Relaxed structures: amorphous Ti40Hf30Ta30 oxide

A learned potential made each cell by melting and quenching, and DFT then relaxed it at 0 K.

A cell of the glass, with its volume free (Hf9O69Ta10Ti13), relaxed in r2SCAN+rVV10:
101
Lattice="11.0082 0 0 0 11.0082 0 0 0 11.0082" pbc="T T T"
O 7.511 7.186 0.164
O 1.175 3.054 0.414
O 0.312 5.58 0.433
Ti 3.229 8.914 0.538
O 4.67 7.622 0.705
O 5.578 1.148 0.875
Ta 7.237 5.41 0.86
O 6.924 9.761 0.912
O 3.134 10.789 0.885
Ti 4.278 5.233 1.147
O 9.853 3.068 1.298
O 10.211 8.241 1.308
O 4.347 3.489 1.565
O 7.29 3.583 1.591
O 8.172 0.824 1.847
Ta 10.563 6.399 1.913
O 8.794 5.812 2.029
O 5.931 5.984 2.16
Ta 0.756 2.932 2.277
O 1.212 1.059 2.422
Ti 5.136 2.175 2.496
O 3.412 6.12 2.49
O 3.285 8.931 2.471
Ti 8.386 2.599 2.575
Ti 2.67 10.822 2.713
Ti 4.554 7.493 2.833
Hf 7.877 9.845 2.859
O 0.051 4.666 3.001
O 3.999 0.892 3.156
O 0.733 7.153 3.175
O 6.012 8.824 3.184
O 2.282 3.374 3.285
O 9.884 10.531 3.297
O 6.716 2.017 3.483
O 10.395 2.308 3.71
Hf 10.839 8.746 3.824
O 8.79 8.33 3.857
O 1.332 10.085 3.925
O 4.805 3.327 4.191
O 8.329 3.644 4.232
Ti 0.164 0.658 4.303
O 7.147 10.61 4.523
O 4.373 7.57 4.683
Hf 10.199 4.288 4.881
Ti 6.574 3.318 4.958
O 9.61 6.078 4.998
Ta 3.02 3.557 5.066
Hf 5.518 9.369 5.137
O 1.671 1.373 5.157
O 3.892 10.548 5.484
O 6.261 5.057 5.631
O 3.606 5.258 5.636
O 1.15 3.993 5.722
O 6.636 7.682 5.792
O 10.783 8.345 5.792
O 10.183 0.352 5.861
Hf 8.651 7.587 5.876
Ta 5.071 6.407 6.182
Hf 8.135 0.284 6.29
O 6.833 2.123 6.281
O 3.607 2.377 6.391
Ta 2.783 0.563 6.638
O 8.77 9.442 6.778
O 9.85 3.915 6.876
O 6.29 10.401 6.868
O 1.41 10.295 6.958
O 4.581 8.366 7.095
Ti 10.717 9.644 7.085
O 8.685 6.639 7.636
Hf 0.755 3.588 7.713
O 8.382 0.996 8.042
O 1.571 1.711 8.047
O 4.886 5.901 8.02
O 7.459 4.148 8.147
O 3.866 0.1 8.239
Ti 8.98 5.042 8.247
O 2.548 4.3 8.273
Ta 5.235 9.678 8.253
Hf 6.922 2.3 8.476
O 10.694 8.895 8.722
O 5.046 2.944 8.949
O 10.853 4.996 8.933
O 6.542 8.613 9.136
Ta 4.173 4.575 9.168
O 10.766 2.602 9.417
O 6.152 0.366 9.537
Ti 1.363 1.607 9.939
O 4.45 9.603 10.195
O 3.151 1.815 10.317
O 7.849 2.224 10.308
O 8.718 4.835 10.379
O 0.78 0.059 10.485
Ti 4.408 0.596 10.544
Hf 10.787 9.351 10.612
O 9.101 10.513 10.588
Ta 10.428 4.038 10.655
O 5.733 5.04 10.691
O 3.207 5.211 10.684
Ti 6.248 8.391 10.91
Ta 7.609 0.524 10.993
O 1.638 8.484 11.001

A cell of the glass, with its volume free (Hf10O66Ta8Ti13), relaxed in r2SCAN+rVV10:
97
Lattice="10.5354 0 0 0 10.5354 0 0 0 10.5354" pbc="T T T"
Ti 8.808 0.417 0.17
O 1.14 7.832 0.231
O 1.566 5.398 0.493
O 7.807 4.817 0.61
O 5.594 6.074 0.675
Ta 4.335 10.354 0.676
O 2.533 10.086 0.937
O 10.161 3.568 0.994
Ti 7.903 6.695 1.331
O 5.15 1.342 1.418
Ta 8.359 3.134 1.394
O 10.507 10.226 1.373
Ta 1.515 3.655 1.476
O 3.501 4.014 1.808
O 9.639 6.751 1.83
O 8.734 1.245 1.942
Ti 1.179 6.69 1.865
O 2.971 7.082 2.234
O 7.674 8.321 2.345
O 4.532 9.377 2.382
Hf 4.672 5.9 2.451
Ti 4.708 2.777 2.597
O 6.715 3.029 2.574
O 1.047 2.473 2.926
O 1.052 5.11 2.917
O 7.084 5.747 2.905
Hf 10.382 0.737 3.104
O 0.853 8.122 3.079
Ti 2.625 8.957 3.16
O 8.883 3.66 3.316
O 1.709 0.049 3.629
O 3.688 1.837 3.607
Hf 6.12 8.826 3.561
O 5.105 4.384 3.7
Hf 9.452 7.797 3.706
O 5.169 7.211 3.842
Ta 7.15 4.276 4.118
O 9.364 9.906 4.099
O 9.478 5.993 4.437
Hf 10.513 4.259 4.509
O 5.705 10.387 4.675
O 2.968 8.509 4.758
Hf 2.262 1.59 5.022
O 7.656 8.161 4.972
O 10.408 1.983 5.083
O 2.03 3.664 5.117
O 6.235 2.887 5.366
O 7.887 0.668 5.708
O 6.631 5.486 5.73
O 10.404 8.373 5.715
O 8.575 3.745 5.8
Ti 5.896 1.063 5.936
O 4.023 1.503 6.07
Ti 9.043 9.666 6.064
O 2 10.443 6.277
O 0.306 4.868 6.438
O 2.505 6.446 6.443
Ta 9.044 1.982 6.549
Ta 7.051 7.208 6.521
Hf 1.772 8.408 6.459
Ta 2.418 4.616 6.774
O 5.478 8.162 6.846
O 4.237 4.263 7.008
O 9.907 0.304 7.117
Hf 6.202 3.991 7.166
O 8.731 6.467 7.195
O 8.085 8.763 7.449
O 2.094 2.27 7.487
O 5.518 0.331 7.617
O 7.187 2.149 7.619
Hf 3.367 0.522 7.743
Ti 9.553 4.826 7.828
O 3.306 8.962 7.889
O 9.978 2.904 7.994
O 5.991 6.293 8.299
O 0.822 7.812 8.262
O 7.793 4.556 8.414
O 1.728 4.645 8.569
Ta 4.66 7.815 8.63
Hf 9.296 7.716 8.797
Ti 0.996 2.06 8.995
O 1.656 0.264 9.077
Ti 6.282 1.404 9.188
O 3.354 6.658 9.212
O 5.65 3.619 9.261
O 10.098 5.832 9.251
Ti 1.524 6.305 9.366
O 4.351 0.959 9.594
Ti 6.49 5.126 9.817
O 9.621 9.407 9.797
O 10.034 1.343 9.906
O 7.115 10.513 9.861
O 7.858 7.17 10.11
O 5.021 8.854 10.14
O 7.66 2.227 10.411
Ti 0.895 9.642 10.432
O 1.897 2.59 10.494
